Relaxed structures: Ru3Hf on amorphous HfO2

The learned potential PET-MAD made the oxide and the electrode by melting and quenching. DFT then relaxed the atoms toward forces of 0.1 eV/Å.

A periodic stack of oxide and electrode (Hf61O84Ru58), relaxed in r2SCAN:
203
Lattice="10.5 0 0 0 10.5 0 0 0 26.4625" pbc="T T T"
Hf 5.749 3.918 0.073
Hf 0.646 1.042 0.339
Hf 0.382 8.325 0.291
Hf 7.553 1.201 0.461
O 7.659 5.237 0.543
O 9.348 1.95 0.939
O 9.596 9.812 0.853
O 1.703 9.818 0.974
O 5.827 2.095 1.08
O 10.412 4.528 1.119
O 9.735 7.297 1.562
O 1.729 7.429 1.554
O 6.934 10.2 1.632
O 2.326 4.967 1.689
O 7.025 7.351 1.66
O 4.148 9.337 1.78
O 5.528 4.654 1.94
O 1.171 2.103 2.013
Hf 8.379 8.791 2.258
O 7.756 3.349 2.514
Hf 0.821 5.826 2.635
Hf 9.776 3.131 2.685
Hf 7.372 5.454 2.777
Hf 2.481 8.82 2.884
O 4.12 1.324 2.967
Hf 5.615 2.901 3.063
Hf 5.428 10.194 3.163
O 9.375 5.125 3.429
Hf 2.379 2.217 3.611
O 1.599 10.417 3.571
O 6.902 9.034 3.819
O 1.061 3.916 3.883
O 9.521 9.079 3.902
O 9.385 1.637 4.01
O 6.475 1.305 4.087
O 1.542 7.296 4.134
O 3.971 3.494 4.204
O 6.481 4.398 4.395
O 4.037 9.072 4.416
O 7.71 6.679 4.549
Hf 0.035 0.149 4.828
O 1.433 1.742 5.337
Hf 7.837 1.852 5.541
Hf 7.901 8.608 5.485
O 4.719 6.404 5.593
Hf 4.895 4.45 5.785
Hf 8.773 5.435 5.828
O 8.569 0.025 5.875
O 9.213 3.39 5.872
O 0.376 5.469 6.129
Hf 0.913 7.494 6.078
Hf 4.373 8.152 6.244
Hf 1.026 3.526 6.285
O 9.378 7.442 6.28
O 0.659 9.489 6.321
O 6.134 2.816 6.381
O 6.213 8.83 6.543
O 3.011 4.04 6.631
O 2.583 7.616 7.143
Ru 9.503 2.854 8.024
Ru 10.339 10.108 8.206
Hf 6.662 3.126 8.281
Ru 0.254 5.237 8.433
Ru 9.165 7.717 8.398
Ru 8.153 5.436 8.517
Ru 6.653 9.179 8.593
Ru 7.861 0.845 8.748
Hf 3.296 4.27 8.674
Ru 5.675 5.575 8.802
Ru 3.579 9.87 9.103
Hf 2.108 7.544 9.257
Ru 1.276 2.931 9.475
Ru 5.435 0.81 9.779
Ru 4.781 7.939 9.86
Ru 9.909 1.334 10.077
Ru 8.883 9.405 10.183
Ru 1.257 10.118 10.2
Ru 7.289 7.331 10.335
Ru 3.046 1.483 10.422
Ru 5.123 3.334 10.403
Ru 9.529 3.859 10.404
Ru 1.632 5.354 10.552
Hf 9.68 6.551 10.843
Ru 7.502 2.209 10.909
Ru 7.117 4.861 11.008
Ru 4.292 5.742 10.992
Ru 6.424 9.559 11.237
Ru 0.868 8.239 11.844
Hf 3.474 9.37 11.925
Hf 3.027 3.546 12.112
Ru 0.49 2.552 12.162
Ru 10.473 0.006 12.453
Ru 8.509 8.651 12.528
Hf 5.223 1.34 12.561
Ru 2.633 6.842 12.582
Ru 8.121 0.777 12.718
Hf 5.713 7.238 12.812
Ru 8.699 3.459 12.91
Ru 0.445 5.138 12.853
Ru 5.911 3.853 12.978
Ru 7.955 5.927 13.244
Ru 2.402 1.053 13.365
Ru 3.96 5.193 13.984
Ru 6.572 9.626 13.965
Ru 9.947 7.282 14.057
Ru 10.188 1.683 14.495
Hf 1.39 9.28 14.538
Hf 1.719 3.57 14.867
Ru 3.777 7.653 14.889
Ru 9.054 9.819 14.905
Hf 7.194 2.039 15.042
Ru 4.282 2.721 14.965
Ru 1.632 6.378 14.973
Hf 4.316 10.3 15.105
Hf 9.404 4.827 15.195
Hf 6.332 5.251 15.389
Ru 7.832 7.634 15.559
Ru 2.252 1.061 16.097
Ru 3.526 5.129 16.543
Ru 10.452 7.783 16.486
Ru 6.724 10.1 16.457
Ru 5.423 7.801 16.563
Ru 10.149 2.676 16.774
Hf 0.124 0.034 17.214
Ru 5.419 3.35 17.222
Ru 0.773 4.947 17.166
Ru 7.936 3.796 17.288
Ru 4.691 1.129 17.362
Hf 2.485 7.891 17.539
Ru 5.665 5.696 17.857
Ru 8.523 9.037 17.854
Hf 2.488 3.01 17.973
Hf 8.74 6.33 18.017
Hf 7.626 1.345 18.151
Ru 5.139 9.335 18.337
Ru 2.689 10.443 18.451
O 7.098 6.242 19.356
O 1.961 8.276 19.707
Hf 10.395 8.502 19.743
O 9.891 6.524 19.831
O 2.499 2.884 20.01
O 8.249 8.863 19.979
O 7.223 1.188 20.163
O 8.732 3.892 20.233
O 10.191 0.088 20.387
Hf 6.918 4.421 20.446
O 5.435 9.549 20.477
O 3.225 0.228 20.569
O 5.159 3.258 20.606
Hf 1.357 1.216 20.664
O 4.677 7.109 20.713
Hf 6.581 7.743 20.673
Hf 10.413 4.774 20.769
Hf 5.165 1.143 20.948
Hf 3.559 8.634 21.076
Hf 8.347 10.461 21.376
O 1.84 5.101 21.461
O 0.409 2.785 21.644
Hf 3.413 3.798 21.66
O 7.163 6.088 21.827
O 10.069 8.682 22.249
O 7.016 3.657 22.414
O 7.475 8.806 22.41
O 3.927 1.978 22.454
O 10.073 5.846 22.532
O 1.435 0.476 22.586
O 6.416 0.685 22.567
O 4.254 5.275 22.839
O 2.238 7.576 22.818
O 9.051 1.096 22.853
O 4.34 9.053 22.969
Hf 1.434 5.666 23.407
Hf 8.803 7.412 23.422
Hf 6.158 5.212 23.489
Hf 0.32 2.072 23.631
O 2.166 3.494 23.612
Hf 1 9.265 23.605
O 5.912 7.263 23.713
Hf 7.495 2.201 23.768
Hf 6.164 9.523 24.033
O 9.249 3.255 24.051
Hf 3.927 7.359 24.246
O 5.574 3.178 24.41
Hf 3.792 2.181 24.538
O 8.021 5.791 24.597
O 10.375 7.907 24.737
O 0.275 0.251 24.87
O 4.751 0.414 24.914
O 7.773 8.393 25.013
O 7.337 0.517 25.073
O 0.321 5.288 25.114
O 2.673 5.975 25.066
O 2.454 8.768 25.133
O 5.401 5.67 25.5
O 0.666 2.799 25.686
O 5.075 8.458 25.7
O 7.537 3.011 25.789
O 2.611 1.142 25.916
Hf 9.206 4.332 25.857
O 3.716 3.522 26.128
Hf 6.822 6.991 26.093
Hf 1.905 4.449 26.327
Hf 3.593 9.912 26.321

A periodic stack of oxide and electrode (Hf61O84Ru58), relaxed in r2SCAN:
203
Lattice="10.5 0 0 0 10.5 0 0 0 25.9438" pbc="T T T"
O 9.881 0.42 0.193
O 3.816 4.16 0.168
O 6.495 5.082 0.161
Hf 3.054 2.228 0.289
O 1.809 6.242 0.362
O 8.83 3.631 0.465
Hf 5.613 0.106 0.601
Hf 6.936 3.055 0.662
Hf 6.057 7.311 0.829
O 4.54 8.884 0.773
O 1.902 8.751 1.094
O 7.214 9.195 1.103
O 10.04 5.668 1.287
O 4.301 6.416 1.284
O 9.92 8.436 1.336
O 5.021 2.195 1.37
O 2.7 0.715 1.712
Hf 0.558 10.245 1.703
Hf 0.282 3.866 1.781
O 7.713 6.601 1.783
O 2.417 3.352 2.077
Hf 0.818 7.081 2.076
Hf 4.182 4.623 2.247
O 7.474 1.91 2.331
O 0.313 1.825 2.38
O 5.502 0.028 2.599
O 6.22 4.133 2.646
Hf 8.332 8.406 2.762
O 9.314 10.265 2.826
Hf 3.822 9.302 3.039
O 5.548 8.084 3.137
O 1.032 5.2 3.285
O 2.418 7.7 3.295
Hf 5.713 1.815 3.444
O 9.321 3.675 3.414
Hf 2.388 1.787 3.525
Hf 9.04 1.587 3.554
O 9.95 7.513 3.691
O 1.476 10.314 3.811
O 4.151 3.14 3.896
Hf 7.683 4.871 3.903
O 3.996 5.66 3.946
O 3.977 0.707 4.279
O 7.471 6.753 4.292
O 7.912 9.041 4.684
O 7.243 1.599 4.847
O 1.221 2.555 4.901
Hf 0.599 4.37 5.147
O 3.947 8.761 5.064
Hf 2.821 7.074 5.158
Hf 5.998 8.027 5.152
O 9.283 5.312 5.349
O 9.664 0.852 5.357
O 6.567 4.224 5.472
Hf 4.426 4.433 5.599
Hf 9.162 7.38 5.607
O 2.378 5.1 5.817
O 1.052 7.938 5.829
Hf 0.724 10.025 5.751
O 5.996 9.921 5.912
Hf 7.878 0.137 6.245
O 4.758 6.517 6.165
O 4.324 2.55 6.44
Hf 4.342 0.442 6.467
O 2.342 0.276 6.611
O 9.449 9.194 6.632
O 7.338 7.455 6.724
Hf 7.396 3.477 7.35
Ru 9.736 4.957 7.492
Ru 10.153 2.045 7.733
Ru 2.25 5.213 7.942
Ru 1.736 7.792 8.091
Hf 4.552 6.454 8.26
Hf 7.839 6.501 8.442
Hf 4.103 3 8.475
Hf 2.062 0.378 8.713
Hf 9.639 9.482 8.666
Ru 8.11 1.129 8.795
Ru 5.266 0.643 8.875
Ru 1.336 3.301 8.975
Ru 6.37 8.772 8.961
Ru 3.723 8.769 9.376
Ru 6.269 4.749 9.52
Ru 0.047 6.23 9.581
Hf 9.297 3.694 9.913
Ru 6.454 2.394 10.164
Ru 2.448 6.654 10.334
Ru 0.115 1.204 10.411
Ru 0.879 8.842 10.357
Ru 8.446 8.02 10.534
Ru 3.836 4.623 10.678
Ru 2.692 2.144 10.83
Ru 4.038 0.036 11.005
Ru 6.781 10.02 11.133
Ru 8.09 5.637 11.203
Hf 5.544 7.452 11.197
Ru 1.206 4.429 11.445
Ru 9.549 9.895 11.756
Hf 8.476 1.86 12.202
Ru 5.624 1.579 12.292
Hf 10.422 6.841 12.342
Hf 2.243 9.112 12.449
Hf 5.997 4.408 12.483
Ru 0.981 1.676 12.782
Ru 3.527 3.413 12.924
Ru 9.543 4.125 12.947
Hf 3.081 6.102 13.091
Ru 7.578 8.536 13.086
Ru 5.192 9.576 13.208
Ru 3.384 0.969 13.351
Ru 8.075 6.026 13.756
Ru 5.652 6.842 13.93
Ru 7.237 0.517 14.026
Ru 9.705 10.132 14.029
Ru 1.306 4.21 14.074
Ru 0.927 7.919 14.58
Ru 5.284 2.369 14.695
Ru 7.535 3.477 14.699
Ru 3.575 8.261 14.792
Ru 1.726 10.358 14.861
Ru 4.583 4.817 15.023
Hf 10.229 2.087 15.08
Ru 8.964 7.944 15.154
Ru 2.797 2.52 15.39
Ru 9.866 5.341 15.371
Ru 4.356 0.09 15.631
Ru 6.341 8.809 15.606
Ru 1.99 5.98 15.836
Ru 7.486 6.316 16.442
Hf 7.355 1.041 16.548
Ru 10.061 10.013 16.715
Ru 8.84 3.549 16.816
Hf 4.779 7.032 16.851
Ru 2.299 8.582 16.919
Ru 1.024 3.554 16.962
Ru 3.623 4.29 17.248
Hf 2.05 0.763 17.336
Ru 4.679 2.021 17.304
Hf 0.038 7.211 17.283
Hf 6.296 4.175 17.423
Ru 7.936 8.761 17.465
Ru 5.622 10.112 17.797
Ru 9.801 1.603 17.955
Ru 2.758 6.397 18.263
O 10.111 6.99 19.224
O 2.505 1.022 19.301
O 6.933 4.601 19.312
Hf 8.149 6.348 19.498
O 7.564 8.254 19.507
Hf 1.277 2.61 19.693
O 5.452 10.227 19.935
O 9.934 2.094 20.13
O 1.82 4.467 20.087
Hf 4.117 1.103 20.542
Hf 0.959 6.267 20.624
O 4.677 3.193 20.729
O 9.531 5.481 20.954
Hf 6.999 9.431 21.01
O 3.064 6.371 21.107
O 9.057 10.14 21.053
Hf 6.324 4.318 21.178
O 7.017 6.229 21.286
O 2.385 2.286 21.526
O 3.086 9.905 21.569
Hf 8.939 1.533 21.795
Hf 3.106 4.234 21.797
O 1.048 7.93 21.832
O 6.987 0.864 21.855
O 7.882 3.35 21.889
O 5.394 8.283 22.095
Hf 3.341 8.008 22.269
O 1.102 5.029 22.513
O 8.102 8.398 22.549
Hf 10.133 9.151 22.525
O 4.589 1.189 22.601
O 5.003 5.083 22.573
Hf 9.363 4.694 22.754
O 0.649 0.404 22.939
O 10.025 2.853 23.127
Hf 2.857 0.45 23.347
Hf 6.724 7.164 23.255
O 7.688 5.388 23.743
O 8.692 0.682 23.786
Hf 6.265 1.147 23.77
O 3.107 3.798 23.806
O 2.83 6.58 23.956
O 3.053 9.087 24.081
O 9.98 8.762 24.408
O 6.119 3.083 24.532
O 10.103 5.502 24.515
O 6.417 9.76 24.516
Hf 10.489 1.579 24.611
Hf 4.99 4.758 24.578
Hf 1.595 5.075 24.575
O 5.219 6.912 24.795
O 1.868 1.084 25.027
O 4.364 0.979 25.099
O 7.698 7.506 25.204
Hf 8.411 9.574 25.303
Hf 3.131 7.706 25.707
O 7.159 1.188 25.798
O 1.025 3.315 25.772
Hf 8.546 5.712 25.849

A periodic stack of oxide and electrode (Hf61O84Ru58), relaxed in r2SCAN:
203
Lattice="10.5 0 0 0 10.5 0 0 0 25.7553" pbc="T T T"
O 5.317 3.643 0.114
Hf 1.014 0.238 0.384
O 9.22 7.274 0.4
O 7.255 9.162 0.407
O 7.038 5.49 0.483
Hf 4.601 5.598 0.521
O 9.4 0.076 0.636
O 2.968 7.149 0.636
Hf 0.878 7.105 0.884
O 5.166 1.105 1.081
Hf 3.738 2.664 1.062
Hf 7.305 7.376 1.18
Hf 7.829 3.745 1.307
O 1.771 3.228 1.662
O 2.34 9.749 1.684
O 5.374 7.094 1.788
Hf 3.973 8.661 1.796
O 7.337 2.013 2.12
O 4.166 4.55 2.157
O 0.413 5.59 2.336
O 0.637 0.723 2.418
O 9.506 3.052 2.435
Hf 9.117 0.913 2.642
O 0.396 8.116 2.62
O 4.037 2.174 3.027
O 8.042 7.36 2.987
O 7.5 10.229 3.003
Hf 5.84 1.087 3.073
O 4.952 9.769 3.091
O 7.351 4.735 3.195
Hf 0.741 3.724 3.369
Hf 1.283 9.684 3.639
O 3.132 8.088 3.752
Hf 9.967 6.74 3.919
Hf 4.283 3.936 4.079
O 9.772 9.943 4.191
O 2.372 4.7 4.334
O 2.918 0.149 4.507
O 6.12 2.808 4.497
Hf 6.759 6.369 4.487
O 9.815 4.758 4.561
O 8.796 1.713 4.685
O 4.768 5.796 4.75
Hf 7.836 9.244 4.729
O 0.933 2.245 4.835
Hf 8.124 3.596 4.81
O 6.059 8.194 4.942
O 6.068 0.294 5.131
Hf 2.745 6.591 5.09
O 0.931 7.337 5.106
Hf 4.422 9.446 5.12
O 8.514 7.363 5.269
O 3.956 2.856 5.831
O 7.198 5.082 5.928
Hf 2.39 1.561 6.008
O 1.079 10.134 6.014
Hf 9.915 0.837 6.228
Hf 5.712 1.873 6.366
O 3.545 8.004 6.416
O 8.318 10.021 6.502
O 4.179 0.411 6.802
O 7.529 2.74 6.811
Hf 1.812 8.928 7.584
Hf 7.118 4.594 8.004
Ru 9.342 2.9 8.226
Hf 3.936 6.434 8.199
Ru 1.262 1.841 8.408
Hf 7.918 9.403 8.416
Ru 2.89 3.734 8.62
Ru 1.444 6.139 8.604
Hf 4.017 0.959 8.833
Ru 7.085 1.629 9.005
Ru 6.614 7.161 9.043
Ru 4.341 8.779 9.12
Ru 9.624 0.488 9.249
Ru 10.427 8.233 9.154
Ru 9.143 5.524 9.352
Ru 5.134 3.691 9.6
Ru 0.566 3.918 9.767
Ru 1.741 10.391 9.834
Ru 2.743 5.172 10.748
Ru 8.445 7.678 10.746
Hf 8.559 3.139 10.804
Ru 4.862 6.263 10.839
Hf 2.526 7.979 10.767
Ru 5.664 1.63 11.012
Ru 7.105 5.377 10.966
Ru 0.462 6.32 11.063
Hf 5.961 8.727 11.176
Ru 7.95 0.201 11.28
Hf 2.651 2.567 11.37
Ru 10.302 9.431 11.356
Ru 3.987 10.458 11.395
Ru 0.069 1.533 11.501
Ru 5.104 3.864 12.258
Ru 9.124 6.053 12.633
Ru 1.807 10.306 12.599
Ru 0.95 4.606 12.856
Ru 7.021 1.956 13.135
Ru 6.459 6.903 13.091
Ru 8.481 8.579 13.146
Ru 7.481 4.333 13.236
Hf 3.625 6.091 13.39
Ru 6.272 9.976 13.416
Ru 9.419 0.417 13.489
Hf 0.697 7.851 13.488
Ru 3.812 8.822 13.495
Ru 9.453 2.971 13.656
Hf 4.269 1.301 13.847
Ru 1.361 1.952 13.788
Ru 3.013 3.755 14.43
Hf 5.677 3.922 15.093
Ru 1.361 5.962 15.194
Hf 8.588 6.32 15.185
Hf 1.843 10.233 15.347
Ru 7.149 8.58 15.377
Ru 0.407 3.737 15.48
Ru 5.357 6.713 15.523
Ru 9.663 9.299 15.46
Hf 7.012 0.944 15.652
Ru 4.724 9.761 15.714
Ru 9.663 1.399 15.817
Ru 3.145 7.698 15.938
Ru 8.425 3.773 16.289
Ru 2.031 2.145 16.489
Ru 4.357 1.713 16.578
Ru 0.85 8.033 16.692
Hf 3.263 5.054 16.848
Ru 6.693 5.488 17.188
Ru 10.265 5.575 17.157
Ru 8.219 9.887 17.503
Ru 0.428 0.22 17.622
Ru 6.102 3.014 17.749
Ru 8.171 7.334 17.663
Ru 2.987 9.811 17.724
Ru 0.171 3.149 17.938
Hf 5.539 8.101 17.86
Ru 5.581 0.248 18.218
Hf 8.435 1.839 18.433
O 0.917 6.952 18.437
O 3.188 5.284 18.924
O 1.641 0.048 19.321
O 9.105 7.914 19.55
Hf 0.748 8.67 19.606
O 1.345 3.18 19.711
Hf 1.214 5.349 19.675
O 5.001 7.455 19.744
Hf 2.74 1.713 19.802
O 6.726 3.689 19.946
Hf 5.038 5.075 19.874
O 4.29 3.098 20.1
O 8.136 1.292 20.346
Hf 8.139 9.702 20.291
O 6.119 10.148 20.393
Hf 5.874 1.748 20.519
O 9.79 4.357 20.516
Hf 4.256 9.175 20.613
O 0.613 6.947 20.923
O 2.308 8.862 21.11
O 7.343 5.896 21.167
O 10.12 9.412 21.247
O 4.041 0.776 21.303
O 1.986 4.86 21.547
Hf 9.156 7.014 21.451
Hf 8.037 4.006 21.592
O 7.562 8.297 21.743
O 1.78 1.688 21.772
Hf 0.622 3.33 21.817
O 4.677 5.573 21.823
O 6.716 2.461 22.233
O 4.867 8.423 22.535
O 9.383 2.653 22.673
O 9.404 5.333 22.719
Hf 6.248 6.845 22.657
Hf 0.973 8.868 22.755
O 4.052 3.309 23.25
Hf 3.034 5.156 23.225
Hf 3.154 1.413 23.317
O 2.231 7.16 23.414
O 9.831 7.773 23.373
O 7.061 4.739 23.496
O 2.603 9.9 23.64
O 1.465 3.633 23.652
O 5.077 1.064 23.943
O 10.401 10.419 23.871
Hf 5.937 3.115 23.959
O 7.809 10.421 24.017
Hf 3.716 8.253 24.174
Hf 9.112 1.507 24.258
O 4.706 6.371 24.296
O 7.448 7.308 24.27
Hf 8.873 5.792 24.571
Hf 9.031 9.007 24.879
O 7.351 2.148 25.206
O 0.468 5.771 25.176
Hf 6.193 0.199 25.352
O 2.655 1.545 25.399
O 0.139 2.014 25.442
O 2.962 4.583 25.445
O 0.714 8.792 25.506
Hf 0.956 3.852 25.608
O 9.215 4.069 25.629
O 4.675 9.226 25.667

A periodic stack of oxide and electrode (Hf61O84Ru58), relaxed in r2SCAN:
203
Lattice="10.5 0 0 0 10.5 0 0 0 25.7311" pbc="T T T"
Hf 5.694 1.88 0.101
Hf 8.392 4.764 0.115
Hf 8.877 9.095 0.286
Hf 5.779 6.827 0.389
O 2.003 0.311 0.512
O 4.578 0.294 0.648
O 7.055 8.579 0.865
O 1.499 5.26 1.014
O 1.97 8.077 0.995
O 9.939 7.519 1.056
O 7.137 0.964 1.231
O 5.269 3.273 1.409
O 7.179 5.686 1.548
O 4.098 5.779 1.542
O 4.571 8.355 1.477
O 0.103 2.108 1.734
O 9.612 4.711 1.658
O 2.758 3.08 1.751
O 9.706 9.946 1.885
Hf 5.874 9.95 2.285
Hf 2.754 0.976 2.373
Hf 0.853 3.959 2.439
Hf 8.679 1.36 2.582
Hf 0.381 8.258 2.746
O 7.864 3.122 2.938
Hf 4.341 4.003 2.965
O 4.491 0.639 3.113
Hf 3.883 7.299 3.086
O 1.796 9.86 3.164
Hf 8.335 5.093 3.274
O 7.441 0.005 3.532
O 1.904 7.035 3.482
O 9.629 6.761 3.604
O 5.071 5.728 3.775
O 2.371 4.48 3.885
O 5.279 8.695 3.874
O 1.921 1.824 4.014
O 10.046 4.068 4.13
O 9.663 1.144 4.484
O 4.589 2.987 4.685
O 10.368 8.928 4.665
O 7.534 6.061 4.923
Hf 1.093 0.02 5.028
O 3.658 7.366 5.233
Hf 2.095 6.055 5.315
Hf 7.943 0.246 5.505
Hf 2.651 3.031 5.563
Hf 9.149 7.316 5.56
O 7.717 2.307 5.752
Hf 9.861 2.853 5.82
Hf 5.461 5.891 5.772
O 2.927 10.083 5.783
O 5.883 0.381 5.91
O 7.921 8.796 5.939
Hf 4.711 9.159 5.875
O 3.593 4.977 6.144
O 1.027 1.688 6.308
O 1.068 4.19 6.342
O 0.546 6.746 6.326
Hf 5.742 2.437 6.581
O 6.314 4.365 6.615
O 5.626 7.551 6.842
O 3.641 2.429 7.178
Ru 9.021 9.531 7.75
Ru 8.385 1.908 7.817
Ru 7.938 4.7 7.912
Ru 3.02 10.214 7.922
Ru 0.489 0.478 7.973
Hf 0.292 5.317 7.994
Ru 6.021 0.137 8.125
Ru 0.994 8.34 8.33
Ru 9.003 7.051 8.601
Hf 6.541 8.1 8.596
Hf 2.877 3.193 8.978
Ru 6.357 2.725 9.336
Ru 2.715 6.003 9.294
Ru 3.74 8.237 9.295
Ru 5.139 4.917 9.722
Ru 10.476 1.874 9.815
Ru 8.711 3.49 9.839
Ru 4.221 0.732 9.92
Hf 7.92 0.48 10.055
Ru 7.563 5.832 10.12
Ru 10.007 9.371 10.137
Ru 1.979 9.871 10.203
Ru 0.612 4.234 10.59
Hf 0.539 6.947 10.698
Ru 5.732 9.47 10.695
Ru 4.529 2.864 11.115
Ru 8.277 7.962 11.111
Ru 2.122 1.874 11.181
Ru 5.39 6.869 11.234
Ru 2.963 7.772 11.634
Ru 6.864 4.12 11.741
Hf 3.026 4.936 11.707
Ru 10.349 0.579 11.942
Ru 9.227 5.343 12.136
Ru 3.386 10.415 12.29
Ru 8.759 2.551 12.389
Hf 6.042 1.377 12.75
Ru 7.55 9.566 12.67
Ru 5.12 8.894 13.15
Hf 0.708 3.389 13.242
Hf 7.075 6.724 13.349
Ru 5.207 4.298 13.446
Ru 1.451 6.225 13.446
Hf 10.226 8.471 13.431
Ru 3.451 2.322 13.452
Ru 4.167 6.529 13.715
Ru 1.365 0.544 13.829
Ru 2.439 8.664 13.927
Ru 8.881 0.612 14.053
Hf 7.834 3.729 14.592
Ru 9.397 6.087 14.598
Ru 3.924 0.137 14.853
Ru 6.379 0.05 15.066
Ru 3.038 4.347 15.084
Ru 8.184 8.671 15.125
Ru 5.137 2.509 15.387
Ru 5.446 8.06 15.441
Ru 10.273 2.431 15.464
Ru 2.785 7.045 15.937
Hf 5.279 5.363 16.046
Ru 1.38 9.559 16.014
Hf 0.771 4.819 16.084
Ru 7.784 1.622 16.332
Hf 2.199 1.67 16.37
Ru 9.718 10.347 16.363
Ru 7.484 6.707 16.653
Ru 8.746 4.456 16.938
Hf 10.2 7.641 16.862
Hf 3.672 9.279 17.181
Ru 5.192 0.882 17.323
Hf 7.12 9.307 17.473
Ru 4.08 3.413 17.566
Ru 2.623 5.376 17.914
Ru 4.75 7.081 17.897
Hf 10.155 2.474 18.119
Hf 6.726 3.277 18.12
O 1.515 1.397 18.465
Ru 8.656 0.639 18.609
O 0.101 7.88 18.867
Hf 0.969 9.726 19.127
Hf 7.403 6.549 19.24
O 3.123 9.66 19.214
O 5.19 0.57 19.461
Hf 3.282 1.404 19.54
O 7.177 8.699 19.634
O 4.636 3.083 19.698
O 6.694 4.707 19.806
O 7.52 2.308 19.879
O 9.171 5.656 19.919
O 5.337 6.921 20.01
Hf 5.032 9.021 19.991
Hf 4.314 5.142 20.107
O 2.299 5.662 20.051
O 10.15 2.92 20.159
O 9.875 10.409 20.253
Hf 0.506 6.598 20.464
O 1.786 0.483 20.901
Hf 8.447 4.006 20.854
Hf 5.908 1.802 21.005
O 1.392 8.334 21.085
Hf 8.283 9.517 21.253
O 9.267 7.811 21.412
O 6.334 10.362 21.516
Hf 0.115 1.535 21.575
O 3.993 1.654 21.663
O 4.168 8.927 21.869
O 4.681 4.807 22.044
O 1.559 3.008 22.265
O 7.646 5.34 22.33
O 0.018 5.718 22.265
O 8.895 0.638 22.395
O 6.813 2.867 22.456
Hf 2.264 9.43 22.468
O 9.424 3.112 22.551
O 7.354 8.507 22.985
Hf 8.765 6.885 23.162
Hf 5.628 9.564 23.348
O 1.157 0.694 23.432
Hf 2.953 1.935 23.351
Hf 6.024 4.624 23.43
Hf 0.51 4.212 23.59
O 3.668 0.001 23.845
Hf 8.25 1.894 23.854
O 6.503 0.725 24.192
O 2.058 8.361 24.164
O 2.004 5.478 24.328
O 9.818 8.173 24.393
O 4.346 2.908 24.489
O 9.796 5.621 24.667
O 7.255 6.184 24.702
O 4.966 8.266 24.725
O 1.776 2.931 24.882
O 4.827 5.449 24.901
O 9.687 3.048 24.977
O 7.102 3.361 24.985
O 9.25 0.483 25.108
Hf 0.898 7 25.371
Hf 0.478 1.427 25.562
Hf 3.167 4.492 25.728
Hf 3.304 9.231 25.653
